Relaxed structures: P3121 Te(10-10) on R3c LiNbO3(11-20)

3 cells of Te(10-10) on 2 of LiNbO3(11-20), with [1-213] along [2-201]; the film is strained by +3.1% and −0.8% in the plane and −0.4% along its normal. The learned potential PET-MAD placed the film on the substrate, for up to three pairs of terminations. DFT then relaxed up to 6 Å on each side of the interface, with the rest of the substrate held and the rest of the film rigid, and the same atoms of each slab alone.

The interface (Li32Nb32O96Te54), relaxed in r2SCAN+rVV10:
214
Lattice="0.6924 7.4553 0 -10.9407 0 0 0 0 57.6" pbc="T T F"
O -6.306 2.167 6.748
O -0.836 2.167 6.748
O -6.126 6.324 7.405
O -0.656 6.324 7.405
O -9.758 4.056 7.634
O -4.288 4.056 7.634
Nb -10.643 2.277 8.042
Nb -5.172 2.277 8.042
O -10.072 0.359 8.238
O -4.601 0.359 8.238
Nb -10.145 5.881 8.283
Nb -4.675 5.881 8.283
Li -7.466 7.313 8.374
Li -1.996 7.313 8.374
Li -7.951 3.81 8.494
Li -2.48 3.81 8.494
O -8.115 5.597 9.224
O -2.645 5.597 9.224
O -6.381 2.819 9.355
O -0.911 2.819 9.355
O -9.077 2.665 9.811
O -3.607 2.665 9.811
O -5.37 5.579 9.977
O 0.1 5.579 9.977
O -7.497 0.346 10.201
O -2.026 0.346 10.201
Li -10.578 3.649 10.825
Li -5.108 3.649 10.825
Nb -7.687 2.105 10.875
Nb -2.216 2.105 10.875
Nb -7.327 5.847 10.888
Nb -1.856 5.847 10.888
Li -4.879 7.437 11.036
Li 0.591 7.437 11.036
O -7.246 4.085 11.527
O -1.776 4.085 11.527
O -5.74 1.8 11.785
O -0.269 1.8 11.785
O -8.776 6.519 11.871
O -3.305 6.519 11.871
O -6.029 6.498 12.45
O -0.559 6.498 12.45
O -8.493 1.79 12.536
O -3.023 1.79 12.536
O -9.959 4.075 12.779
O -4.489 4.075 12.779
Li -8.202 0.002 13.442
Li -2.732 0.002 13.442
Nb -10.393 2.104 13.442
Nb -4.922 2.104 13.442
Li -7.856 3.73 13.442
Li -2.385 3.73 13.442
Nb -10.046 5.832 13.442
Nb -4.576 5.832 13.442
O -10.306 0.347 14.106
O -4.835 0.347 14.106
O -8.149 5.518 14.345
O -2.679 5.518 14.345
O -6.381 2.759 14.432
O -0.91 2.759 14.432
O -9.116 2.759 15.008
O -3.646 2.759 15.008
O -5.414 5.518 15.096
O 0.056 5.518 15.096
O -7.571 0.347 15.335
O -2.1 0.347 15.335
Li -10.937 0.002 15.998
Li -5.467 0.002 15.998
Nb -7.657 2.104 15.998
Nb -2.187 2.104 15.998
Li -10.591 3.73 15.998
Li -5.12 3.73 15.998
Nb -7.311 5.832 15.998
Nb -1.841 5.832 15.998
O -7.224 4.075 16.662
O -1.754 4.075 16.662
O -5.761 1.791 16.901
O -0.29 1.791 16.901
O -8.77 6.486 16.988
O -3.299 6.486 16.988
O -6.035 6.486 17.565
O -0.564 6.486 17.565
O -8.496 1.791 17.652
O -3.025 1.791 17.652
O -9.959 4.075 17.891
O -4.489 4.075 17.891
Li -8.202 0.002 18.555
Li -2.732 0.002 18.555
Nb -10.393 2.104 18.555
Nb -4.922 2.104 18.555
Li -7.856 3.73 18.555
Li -2.385 3.73 18.555
Nb -10.046 5.832 18.555
Nb -4.576 5.832 18.555
O -10.306 0.347 19.218
O -4.835 0.347 19.218
O -6.381 2.759 19.545
O -0.91 2.759 19.545
O -8.149 5.518 19.457
O -2.679 5.518 19.457
O -9.116 2.759 20.121
O -3.646 2.759 20.121
O -5.414 5.518 20.208
O 0.056 5.518 20.208
O -7.571 0.347 20.447
O -2.1 0.347 20.447
Li -10.937 0.002 21.111
Li -5.467 0.002 21.111
Nb -7.657 2.104 21.111
Nb -2.187 2.104 21.111
Li -10.591 3.73 21.111
Li -5.12 3.73 21.111
Nb -7.311 5.832 21.111
Nb -1.841 5.832 21.111
O -7.224 4.075 21.774
O -1.754 4.075 21.774
O -5.764 1.79 22.038
O -0.295 1.798 22.015
O -8.764 6.489 22.101
O -3.303 6.474 22.112
O -8.489 1.756 22.731
O -6.039 6.496 22.698
O -0.581 6.519 22.691
O -3.004 1.812 22.781
O -10.005 4.095 22.973
O -4.517 4.077 23.082
Li -7.611 7.429 23.523
Li -2.098 7.452 23.579
Nb -10.397 2.107 23.674
Nb -4.954 2.098 23.706
Li -7.774 3.671 23.718
Li -2.361 3.68 23.713
Nb -10.069 5.829 23.667
Nb -4.587 5.852 23.704
O -10.223 0.348 24.344
O -4.76 0.328 24.367
O -2.646 5.536 24.579
O -8.103 5.582 24.569
O -6.349 2.637 24.764
O -0.842 2.65 24.769
O -9.003 2.864 25.021
O -3.702 2.774 25.313
O 0.119 5.544 25.332
O -5.41 5.616 25.378
O -1.842 0.335 26.102
Li -5.298 3.79 26.062
Li 0.313 3.75 26.216
Li -4.735 7.344 26.235
Li -10.184 7.369 26.181
O -7.433 0.403 26.343
Nb -7.438 5.886 26.267
Nb -1.908 5.882 26.259
Nb -2.332 2.241 26.455
Nb -8.057 2.291 26.527
O -7.143 4.036 26.917
O -1.555 4.058 26.901
O -8.896 6.329 27.128
O -3.334 6.391 27.145
O -9.588 2.266 27.401
O -3.179 1.949 27.943
Te -7.624 1.461 29.638
Te -0.064 6.514 29.567
Te -4 3.917 29.68
Te -8.437 5.766 30.486
Te -5.083 0.832 30.598
Te -1.375 3.312 30.556
Te -8.884 3.187 31.531
Te -1.812 0.69 31.583
Te -4.99 5.636 31.59
Te -2.028 5.233 33.338
Te -9.76 0.271 33.353
Te -5.9 2.734 33.359
Te -3.303 2.103 34.34
Te -10.366 4.588 34.34
Te -6.488 7.073 34.34
Te 0.149 1.969 35.37
Te -6.914 4.454 35.37
Te -3.036 6.939 35.37
Te -7.804 1.55 37.167
Te -3.926 4.035 37.167
Te -0.048 6.52 37.167
Te -5.242 0.86 38.194
Te -1.364 3.345 38.194
Te -8.427 5.83 38.194
Te -1.79 0.727 39.224
Te -8.853 3.212 39.224
Te -4.975 5.697 39.224
Te -9.742 0.307 41.021
Te -5.865 2.792 41.021
Te -1.987 5.278 41.021
Te -3.303 2.103 42.048
Te -10.366 4.588 42.048
Te -6.488 7.073 42.048
Te 0.149 1.969 43.078
Te -6.914 4.454 43.078
Te -3.036 6.939 43.078
Te -7.804 1.55 44.876
Te -3.926 4.035 44.876
Te -0.048 6.52 44.876
Te -5.242 0.86 45.902
Te -1.364 3.345 45.902
Te -8.427 5.83 45.902
Te -1.81 0.733 46.904
Te -8.873 3.218 46.904
Te -4.996 5.703 46.904
Te -9.754 0.309 48.756
Te -5.876 2.794 48.756
Te -1.998 5.279 48.756
Te -3.335 2.115 49.856
Te -10.398 4.6 49.856
Te -6.52 7.085 49.856
Te -10.735 2.017 50.771
Te -6.857 4.502 50.771
Te -2.98 6.987 50.771

The strained slab of P3121 Te(10-10) alone (Te54), relaxed in r2SCAN+rVV10:
54
Lattice="0.6924 7.4553 0 -10.9407 0 0 0 0 34.56" pbc="T T F"
Te -7.765 1.476 6.728
Te -3.888 3.961 6.728
Te -0.01 6.446 6.728
Te -5.225 0.771 7.662
Te -1.347 3.256 7.662
Te -8.41 5.742 7.662
Te -1.81 0.624 8.699
Te -8.873 3.109 8.699
Te -4.996 5.594 8.699
Te -9.771 0.204 10.502
Te -5.893 2.689 10.502
Te -2.015 5.174 10.502
Te -3.308 2.03 11.497
Te -10.371 4.515 11.497
Te -6.494 7 11.497
Te 0.143 1.897 12.527
Te -6.92 4.382 12.527
Te -3.042 6.867 12.527
Te -7.809 1.477 14.324
Te -3.931 3.962 14.324
Te -0.054 6.448 14.324
Te -5.247 0.787 15.351
Te -1.37 3.273 15.351
Te -8.433 5.758 15.351
Te -1.795 0.654 16.381
Te -8.858 3.139 16.381
Te -4.981 5.624 16.381
Te -9.748 0.235 18.178
Te -5.87 2.72 18.178
Te -1.992 5.205 18.178
Te -3.308 2.03 19.205
Te -10.371 4.515 19.205
Te -6.494 7 19.205
Te 0.143 1.897 20.236
Te -6.92 4.382 20.236
Te -3.042 6.867 20.236
Te -7.809 1.477 22.033
Te -3.931 3.962 22.033
Te -0.054 6.448 22.033
Te -5.247 0.787 23.059
Te -1.37 3.273 23.059
Te -8.433 5.758 23.059
Te -1.816 0.66 24.061
Te -8.879 3.145 24.061
Te -5.001 5.63 24.061
Te -9.759 0.237 25.913
Te -5.882 2.722 25.913
Te -2.004 5.207 25.913
Te -3.341 2.043 27.013
Te -10.403 4.528 27.013
Te -6.526 7.013 27.013
Te -10.741 1.944 27.928
Te -6.863 4.429 27.928
Te -2.985 6.914 27.928

The interface (Li32Nb32O96Te54), relaxed in r2SCAN+rVV10:
214
Lattice="0.6924 7.4553 0 -10.9407 0 0 0 0 56" pbc="T T F"
O -6.196 6.531 6.511
O -0.726 6.531 6.511
O -8.473 2.186 6.637
O -3.003 2.186 6.637
O -10.359 4.113 6.743
O -4.888 4.113 6.743
Li -8.11 0.301 7.252
Li -2.639 0.301 7.252
Li -7.414 3.794 7.278
Li -1.944 3.794 7.278
Nb -10.286 5.929 7.424
Nb -4.816 5.929 7.424
O -10.21 0.363 7.582
O -4.74 0.363 7.582
Nb -10.018 2.321 7.551
Nb -4.548 2.321 7.551
O -8.235 5.439 8.273
O -2.764 5.439 8.273
O -6.423 2.683 8.483
O -0.952 2.683 8.483
O -5.487 5.618 9.121
O -0.017 5.618 9.121
O -9.235 2.798 9.176
O -3.764 2.798 9.176
O -7.661 0.341 9.307
O -2.19 0.341 9.307
Nb -7.44 5.818 9.91
Nb -1.97 5.818 9.91
Nb -7.544 2.082 9.99
Nb -2.074 2.082 9.99
Li -5.211 3.826 10.069
Li 0.259 3.826 10.069
Li -4.908 7.361 10.144
Li 0.563 7.361 10.144
O -7.237 4.102 10.651
O -1.767 4.102 10.651
O -5.798 1.732 10.919
O -0.328 1.732 10.919
O -8.825 6.504 10.96
O -3.355 6.504 10.96
O -8.508 1.812 11.644
O -3.038 1.812 11.644
O -6.039 6.462 11.567
O -0.569 6.462 11.567
O -9.959 4.075 11.897
O -4.489 4.075 11.897
Li -8.202 0.002 12.561
Li -2.732 0.002 12.561
Nb -10.393 2.104 12.561
Nb -4.922 2.104 12.561
Li -7.856 3.73 12.561
Li -2.385 3.73 12.561
Nb -10.046 5.832 12.561
Nb -4.576 5.832 12.561
O -10.306 0.347 13.225
O -4.835 0.347 13.225
O -8.149 5.518 13.463
O -2.679 5.518 13.463
O -6.381 2.759 13.551
O -0.91 2.759 13.551
O -9.116 2.759 14.127
O -3.646 2.759 14.127
O -5.414 5.518 14.214
O 0.056 5.518 14.214
O -7.571 0.347 14.454
O -2.1 0.347 14.454
Li -10.937 0.002 15.117
Li -5.467 0.002 15.117
Nb -7.657 2.104 15.117
Nb -2.187 2.104 15.117
Li -10.591 3.73 15.117
Li -5.12 3.73 15.117
Nb -7.311 5.832 15.117
Nb -1.841 5.832 15.117
O -7.224 4.075 15.781
O -1.754 4.075 15.781
O -5.761 1.791 16.02
O -0.29 1.791 16.02
O -8.77 6.486 16.107
O -3.299 6.486 16.107
O -6.035 6.486 16.683
O -0.564 6.486 16.683
O -8.496 1.791 16.771
O -3.025 1.791 16.771
O -9.959 4.075 17.01
O -4.489 4.075 17.01
Li -8.202 0.002 17.673
Li -2.732 0.002 17.673
Nb -10.393 2.104 17.673
Nb -4.922 2.104 17.673
Li -7.856 3.73 17.673
Li -2.385 3.73 17.673
Nb -10.046 5.832 17.673
Nb -4.576 5.832 17.673
O -10.306 0.347 18.337
O -4.835 0.347 18.337
O -8.149 5.518 18.576
O -2.679 5.518 18.576
O -6.381 2.759 18.663
O -0.91 2.759 18.663
O -9.116 2.759 19.239
O -3.646 2.759 19.239
O -5.414 5.518 19.327
O 0.056 5.518 19.327
O -7.571 0.347 19.566
O -2.1 0.347 19.566
Li -10.937 0.002 20.23
Li -5.467 0.002 20.23
Nb -7.657 2.104 20.23
Nb -2.187 2.104 20.23
Li -10.591 3.73 20.23
Li -5.12 3.73 20.23
Nb -7.311 5.832 20.23
Nb -1.841 5.832 20.23
O -7.224 4.075 20.893
O -1.754 4.075 20.893
O -0.313 1.808 21.144
O -5.775 1.808 21.153
O -8.779 6.455 21.217
O -3.309 6.457 21.225
O -6.08 6.5 21.818
O -0.613 6.494 21.821
O -3.049 1.74 21.887
O -8.53 1.756 21.882
O -9.988 4.077 22.127
O -4.492 4.079 22.121
Li -7.941 3.816 22.686
Li -2.437 3.801 22.738
Nb -10.305 2.087 22.8
Nb -4.795 2.082 22.799
Nb -4.672 5.809 22.838
Li -7.579 7.396 22.769
Li -2.109 7.37 22.753
Nb -10.142 5.811 22.856
O -10.367 0.327 23.453
O -4.89 0.325 23.459
O -6.491 2.812 23.605
O -8.209 5.528 23.645
O -1.038 2.745 23.65
O -2.751 5.536 23.663
O -9.223 2.708 24.358
O -3.735 2.687 24.367
O -5.471 5.468 24.49
O 0.001 5.485 24.5
O -7.603 0.34 24.874
O -2.113 0.294 25.006
Nb -7.361 2.253 25.153
Nb -1.866 2.218 25.271
Nb -7.487 5.876 25.323
Li -10.843 0.151 25.431
Li -5.339 0.19 25.425
Nb -2.071 5.877 25.353
Li -10.422 3.722 25.503
Li -4.951 3.716 25.484
O -7.449 4.083 26.01
O -1.876 4.082 25.99
O -5.862 1.951 26.13
O -0.33 1.92 26.162
O -8.88 6.482 26.242
O -3.469 6.402 26.303
Te -9.665 4.68 28.331
Te -5.938 7.052 28.26
Te -2.731 2.224 28.369
Te -1.311 5.359 29.138
Te -9.166 0.335 29.214
Te -5.343 2.812 29.217
Te -1.6 0.475 30.256
Te -8.696 2.932 30.277
Te -4.839 5.387 30.25
Te -4.612 0.883 32.007
Te -0.718 3.387 32.031
Te -7.782 5.873 32.01
Te -7.192 1.543 33.008
Te -3.314 4.028 33.008
Te 0.563 6.513 33.008
Te -10.644 1.677 34.038
Te -6.766 4.162 34.038
Te -2.888 6.647 34.038
Te -2.691 2.096 35.835
Te -9.754 4.581 35.835
Te -5.877 7.066 35.835
Te -9.131 0.301 36.862
Te -5.253 2.786 36.862
Te -1.375 5.271 36.862
Te -1.642 0.434 37.892
Te -8.705 2.919 37.892
Te -4.827 5.404 37.892
Te -4.63 0.853 39.689
Te -0.753 3.338 39.689
Te -7.816 5.824 39.689
Te -7.192 1.543 40.716
Te -3.314 4.028 40.716
Te 0.563 6.513 40.716
Te -10.644 1.677 41.746
Te -6.766 4.162 41.746
Te -2.888 6.647 41.746
Te -2.691 2.096 43.544
Te -9.754 4.581 43.544
Te -5.877 7.066 43.544
Te -9.131 0.301 44.57
Te -5.253 2.786 44.57
Te -1.375 5.271 44.57
Te -1.622 0.428 45.572
Te -8.685 2.913 45.572
Te -4.807 5.398 45.572
Te -4.619 0.852 47.424
Te -0.741 3.337 47.424
Te -7.804 5.822 47.424
Te -7.16 1.531 48.524
Te -3.282 4.016 48.524
Te 0.596 6.501 48.524
Te -10.7 1.629 49.439
Te -6.823 4.114 49.439
Te -2.945 6.599 49.439
